Relaxed surfaces of Sc3S4 (P63/m)

Miller indices refer to the conventional cell with roughly a = 9.8 Å, c = 3.6 Å. A slab's termination, or an adsorbate's site, needn't be the most stable one. Unless it was free, the lattice is the bulk crystal's, which may come from another functional.

A (0001) slab (24 S and 18 Sc atoms), relaxed in r2SCAN:
42
Lattice="10.1063 0 0 -5.0532 8.7523 0 0 0 24.187" pbc="T T F"
S 6.159 0.502 7.121
S 2.408 3.168 7.121
S 6.592 5.083 7.121
S 0 5.835 7.56
Sc 3.949 1.361 7.79
Sc 6.954 2.739 7.79
Sc 4.257 4.652 7.79
Sc 1.081 4.215 9.109
Sc -1.943 5.708 9.109
Sc 0.862 7.581 9.109
S -1.318 3.13 9.383
S 3.002 6.046 9.383
S -1.684 8.329 9.383
S 5.053 2.917 9.465
S 6.557 0.408 11.08
S 2.128 2.87 11.08
S 6.474 5.474 11.08
S 0 5.835 11.054
Sc 4.091 1.21 11.238
Sc 7.013 2.937 11.238
Sc 4.056 4.605 11.238
Sc 0.997 4.148 12.949
Sc -1.96 5.815 12.949
Sc 0.963 7.542 12.949
S 5.053 2.917 13.133
S -1.421 3.278 13.107
S 2.925 5.883 13.107
S -1.504 8.344 13.107
S 0 5.835 14.722
S 6.737 0.423 14.804
S 2.051 2.707 14.804
S 6.372 5.623 14.804
Sc 4.191 1.171 15.078
Sc 6.997 3.044 15.078
Sc 3.972 4.537 15.078
Sc 0.796 4.1 16.397
Sc -1.9 6.013 16.397
Sc 1.104 7.392 16.397
S 5.053 2.917 16.627
S -1.539 3.669 17.066
S 2.645 5.585 17.066
S -1.106 8.251 17.066

A (11-20) slab (24 S and 18 Sc atoms, net moment 2.4 μB), relaxed in r2SCAN:
42
Lattice="3.7148 0 0 0 17.5047 0 0 0 30.0595" pbc="T T F"
S 0.929 11.533 7.481
S 0.929 8.187 8.528
Sc 2.786 9.934 8.473
Sc 2.786 12.959 8.596
S 0.929 3.724 8.872
S 0.929 14.509 9.505
Sc 0.929 6.036 9.685
Sc 2.786 3.121 10.48
S 2.786 11.378 10.572
S 2.786 0.487 10.847
S 2.786 5.746 11.25
Sc 0.929 16.289 11.418
Sc 0.929 12.865 11.529
S 2.786 14.58 12.442
S 0.929 2.99 12.453
Sc 2.786 1.244 13.349
Sc 2.786 4.567 13.57
S 0.929 11.978 13.948
S 0.929 17.098 13.897
Sc 0.929 14.544 14.397
S 0.929 5.956 14.636
S 2.786 2.796 15.423
Sc 2.786 11.713 15.662
S 2.786 14.279 16.112
S 2.786 9.159 16.162
Sc 0.929 4.185 16.489
Sc 0.929 7.508 16.711
S 2.786 5.762 17.606
S 0.929 11.677 17.617
Sc 2.786 13.392 18.53
Sc 2.786 9.968 18.642
S 0.929 3.006 18.81
S 0.929 8.265 19.212
S 0.929 14.879 19.487
Sc 0.929 5.631 19.579
Sc 2.786 2.717 20.375
S 2.786 11.748 20.554
S 2.786 5.028 21.187
S 2.786 0.565 21.532
Sc 0.929 13.298 21.463
Sc 0.929 16.323 21.587
S 2.786 14.724 22.579

A (10-11) slab (24 S and 18 Sc atoms, net moment 0.8 μB), relaxed in r2SCAN:
42
Lattice="10.1063 0 0 5.0532 9.5081 0 0 0 24.5887" pbc="T T F"
S 6.538 6.406 7.391
S 10.118 7.238 7.568
S 3.444 0.699 8.202
Sc 4.211 6.121 8.213
S 12.48 4.495 8.255
Sc 10.819 9.353 8.609
Sc 6.963 4.523 8.905
Sc 8.072 7.811 8.926
S 13.085 8.053 9.125
Sc 3.965 2.874 9.321
S 6.495 2.134 9.374
Sc 11.189 6.229 9.599
S 8.757 5.499 10.24
S 5.061 5.209 10.409
S 6.465 8.277 10.929
S 10.085 8.57 10.853
Sc 4.037 7.52 11.375
S 3.461 2.193 11.67
Sc 5.953 1.386 11.879
S 12.233 5.87 11.971
Sc 7.02 6.001 12.033
Sc 8.14 9.313 12.556
S 13.033 9.444 12.618
Sc 4.154 4.42 12.709
S 6.646 3.613 12.919
Sc 11.122 7.793 13.213
S 5.074 6.743 13.736
S 8.694 7.037 13.66
S 5.045 0.597 14.179
S 1.349 0.307 14.349
Sc 14.076 9.085 14.989
S 3.612 3.671 15.214
Sc 6.142 2.932 15.268
S 12.181 7.261 15.464
Sc 3.144 1.283 15.684
Sc 7.088 7.502 15.662
Sc 4.341 5.961 15.979
S 7.733 1.31 16.334
S 6.663 5.107 16.387
Sc 10.949 9.192 16.375
S 5.042 8.075 17.02
S 8.622 8.907 17.198

A (20-21) slab (32 S and 24 Sc atoms, net moment 3.4 μB), relaxed in r2SCAN with the first 20 atoms held:
56
Lattice="10.1063 0 0 5.0532 11.4805 0 0 0 26.6884" pbc="T T F"
S 7.99 2.046 11.429
Sc 3.114 1.952 11.509
Sc 6.993 10.068 11.929
S 12.222 9.974 12.009
Sc 6.058 0.718 12.557
S 3.513 6.295 12.696
S 5.053 3.185 12.899
S 1.397 2.932 13.114
Sc 4.118 8.741 13.055
S 3.656 0.012 13.156
Sc 5.988 5.683 13.215
S 5.053 11.239 13.371
S 6.593 8.13 13.574
Sc 9.102 2.226 13.713
Sc 3.114 4.356 14.341
S 7.99 4.45 14.261
S 7.169 0.898 14.841
Sc 1.94 0.992 14.761
Sc 6.058 3.122 15.389
S 13.619 8.699 15.528
S 6.722 9.262 7.494
Sc 4.289 9.081 8.271
S 13.137 11.118 8.596
S 12.466 7.636 8.802
Sc 8.193 10.837 8.925
Sc 7.013 7.741 9.428
Sc 11.277 9.785 9.711
S 3.553 3.851 9.816
S 5.051 0.74 9.979
Sc 3.987 6.282 10.222
S 1.417 0.513 10.26
Sc 5.854 3.198 10.497
S 8.872 8.961 10.459
S 6.537 5.605 10.6
S 5.084 8.821 10.627
Sc 14.177 11.321 10.894
S 5.073 5.605 15.705
Sc 14.173 11.133 15.848
S 3.644 2.421 15.989
S 11.588 5.366 16.026
Sc 6.071 8.068 16.063
S 10.131 2.186 16.155
S 6.575 10.527 16.384
Sc 9.147 4.767 16.618
S 7.999 6.863 17.149
Sc 3.286 6.708 17.167
S 7.157 3.319 17.682
Sc 2.059 3.391 17.836
Sc 6.063 5.551 18.083
S 13.528 11.181 18.305
Sc 9.286 2.051 18.531
S 5.149 7.975 18.572
Sc 5.695 10.451 18.672
S 3.743 4.908 18.844
S 10.123 4.346 18.924
S 1.453 1.245 19.258

A (10-10) slab (16 S and 12 Sc atoms, net moment 1.3 μB), relaxed in r2SCAN with the first 11 atoms held:
28
Lattice="3.7148 0 0 0 10.1063 0 0 0 30.7875" pbc="T T F"
Sc 0.929 0.935 12.15
S 0.929 8.566 12.953
S 2.786 1.54 13.783
Sc 2.786 9.171 14.585
S 2.786 7.169 16.202
S 0.929 0 16.285
Sc 2.786 1.94 16.325
S 0.929 3.656 16.617
Sc 0.929 6.058 17.543
Sc 2.786 9.102 17.945
S 2.786 1.397 18.87
S 2.786 1.923 7.412
S 0.929 5.088 7.487
Sc 2.786 6.823 7.79
S 0.929 8.572 7.887
Sc 0.929 0.923 8.692
Sc 2.786 3.903 8.943
S 2.786 6.363 10.226
S 0.929 2.873 10.406
Sc 0.929 8.091 10.463
S 2.786 10.035 10.473
Sc 0.929 3.116 19.151
S 2.786 5.048 19.207
S 0.929 7.999 19.293
Sc 0.929 6.015 20.921
S 0.929 3.478 21.729
S 2.786 6.53 22.564
Sc 2.786 4.223 23.23

A (12-30) slab (32 S and 24 Sc atoms, net moment 4 μB), relaxed in r2SCAN with the first 27 atoms held:
56
Lattice="3.7148 0 0 0 26.7389 0 0 0 29.5801" pbc="T T F"
S 2.786 24.829 11.861
Sc 2.786 2.327 11.997
Sc 2.786 13.043 12.154
S 2.786 15.644 12.206
S 0.929 7.166 12.269
S 0.929 0.838 12.9
S 2.786 10.621 13.027
S 2.786 4.294 13.658
S 0.929 22.554 13.721
Sc 0.929 25.156 13.773
Sc 0.929 9.132 13.93
S 0.929 13.369 14.066
Sc 0.929 5.82 14.496
Sc 2.786 15.189 14.739
S 2.786 7.64 15.169
Sc 2.786 11.877 15.305
Sc 2.786 22.592 15.462
S 2.786 25.194 15.514
S 0.929 16.715 15.577
S 0.929 10.388 16.208
S 2.786 20.171 16.335
S 0.929 5.365 17.029
S 2.786 13.843 16.966
Sc 0.929 7.967 17.081
Sc 0.929 18.682 17.238
S 0.929 22.919 17.374
Sc 0.929 15.37 17.804
S 0.929 20.812 7.564
Sc 2.786 22.451 8.356
Sc 2.786 19.426 8.844
S 0.929 24.15 8.949
S 0.929 17.708 9.226
S 2.786 1.014 9.789
S 0.929 13.227 10.41
Sc 0.929 26.324 10.529
Sc 0.929 15.665 10.613
S 2.786 21.299 10.594
S 0.929 3.918 10.803
Sc 0.929 22.958 11.23
Sc 2.786 5.514 11.526
Sc 2.786 24.81 18.011
S 2.786 17.194 18.484
Sc 2.786 5.341 18.623
S 0.929 26.462 18.634
Sc 2.786 21.495 18.651
S 2.786 7.781 18.826
S 0.929 19.98 19.531
S 2.786 3.302 20.018
S 2.786 23.586 20.277
Sc 0.929 1.581 20.393
S 0.929 14.902 20.363
Sc 0.929 17.569 20.417
Sc 0.929 25.301 20.875
S 2.786 0.192 21.674
Sc 2.786 15.125 22.026
S 2.786 17.523 22.139

A (21-31) slab (40 S and 30 Sc atoms, net moment 5.3 μB), relaxed in r2SCAN:
70
Lattice="10.7674 0 0 2.1797 12.3526 0 0 0 26.7729" pbc="T T F"
S 3.007 1.19 7.682
Sc 5.382 5.67 7.867
S 3.745 9.652 7.927
S 2.996 6.269 8.106
S 10.581 10.387 8.089
Sc 2.977 3.619 8.151
Sc 12.251 8.617 8.256
S 10.474 6.923 8.747
S 7.214 10.95 8.747
S 6.69 7.443 8.811
Sc 5.128 1.098 9.039
Sc 8.793 8.808 8.953
S 5.323 3.602 9.183
Sc 4.709 11.526 9.204
Sc 4.413 8.054 9.782
S 1.647 3.633 10.231
Sc 1.516 6.179 10.378
S 7.176 0.564 10.546
Sc 11.038 11.013 10.496
S 2.541 12.229 10.455
S 1.866 8.809 10.746
S 3.742 0.966 11.136
S 9.207 9.311 11.347
S 5.24 9.934 11.298
Sc 7.489 11.182 11.327
Sc 3.984 3.659 11.414
S 3.883 6.194 11.551
Sc 1.301 1.745 11.929
Sc 3.049 10.558 12.371
S 11.164 6.101 12.686
S 9.829 2.354 12.941
Sc 7.572 1.093 12.968
S 5.902 3.001 13.007
Sc 11.11 8.64 12.962
S 11.347 11.301 13.175
S 2.498 3.462 13.598
S 1.836 0.056 13.832
Sc 4.093 1.317 13.805
Sc 2.735 6.123 13.811
S 7.944 11.761 13.766
S 2.681 8.662 14.087
Sc 10.797 4.205 14.402
Sc 10.365 0.665 14.844
S 9.962 8.569 15.222
Sc 6.357 3.581 15.446
S 4.639 5.451 15.426
Sc 9.861 11.104 15.359
S 8.606 4.828 15.475
S 7.924 1.444 15.637
S 1.212 5.953 16.027
S 4.49 1.847 16.226
S 0.537 2.534 16.318
Sc 2.807 3.749 16.276
Sc 1.562 8.584 16.394
S 12.198 11.129 16.542
Sc 9.433 6.708 16.991
Sc 9.136 3.237 17.569
S 8.522 11.16 17.59
Sc 6.537 1.312 17.734
Sc 5.052 5.955 17.82
S 6.631 3.813 18.026
S 7.156 7.32 17.962
S 3.372 7.84 18.026
Sc 1.595 6.146 18.517
Sc 10.868 11.144 18.622
S 3.265 4.376 18.684
S 10.849 8.494 18.667
S 10.101 5.111 18.846
Sc 8.463 9.093 18.906
S 8.659 1.22 19.091

A (21-30) slab (32 S and 24 Sc atoms, net moment 1.2 μB), relaxed in r2SCAN with the first 27 atoms held:
56
Lattice="3.7148 0 0 0 26.7389 0 0 0 29.2569" pbc="T T F"
S 2.786 22.919 11.663
S 2.786 4.712 11.883
S 0.929 14.006 12.103
S 2.786 10.823 12.326
S 0.929 20.117 12.546
S 0.929 1.91 12.766
Sc 2.786 0.064 13.363
Sc 0.929 22.513 13.56
S 0.929 25.085 13.649
Sc 0.929 11.93 13.671
Sc 2.786 3.35 14.066
S 2.786 16.933 14.089
Sc 2.786 19.505 14.177
Sc 0.929 15.215 14.375
S 2.786 13.369 14.971
S 2.786 21.902 15.191
S 0.929 4.456 15.411
S 2.786 1.274 15.635
S 0.929 10.567 15.855
S 0.929 19.099 16.074
Sc 2.786 17.253 16.671
Sc 0.929 12.963 16.868
Sc 0.929 2.38 16.979
S 0.929 15.536 16.957
S 2.786 7.383 17.397
Sc 2.786 20.539 17.374
Sc 2.786 9.956 17.485
Sc 2.786 22.387 7.587
S 0.929 23.588 8.76
S 2.786 20.427 8.974
S 0.929 3.27 9.268
S 0.929 11.487 9.43
S 0.929 7.914 9.918
Sc 2.786 9.684 10.059
Sc 0.929 5.452 10.437
Sc 0.929 21.454 10.355
Sc 2.786 2.38 10.755
Sc 2.786 12.738 10.787
S 2.786 26.513 10.758
Sc 0.929 24.778 11.071
Sc 0.929 5.625 17.686
S 2.786 3.751 18.308
S 2.786 12.319 18.373
S 0.929 21.828 18.58
S 0.929 0.804 19.021
S 2.786 18.547 18.992
S 0.929 9.404 19.43
Sc 2.786 7.704 19.831
Sc 0.929 3.258 20.236
Sc 0.929 19.892 20.204
S 0.929 5.924 20.282
Sc 2.786 0.221 20.504
Sc 0.929 22.859 20.906
S 2.786 24.596 21.168
S 2.786 21.094 21.568
S 2.786 2.37 21.704
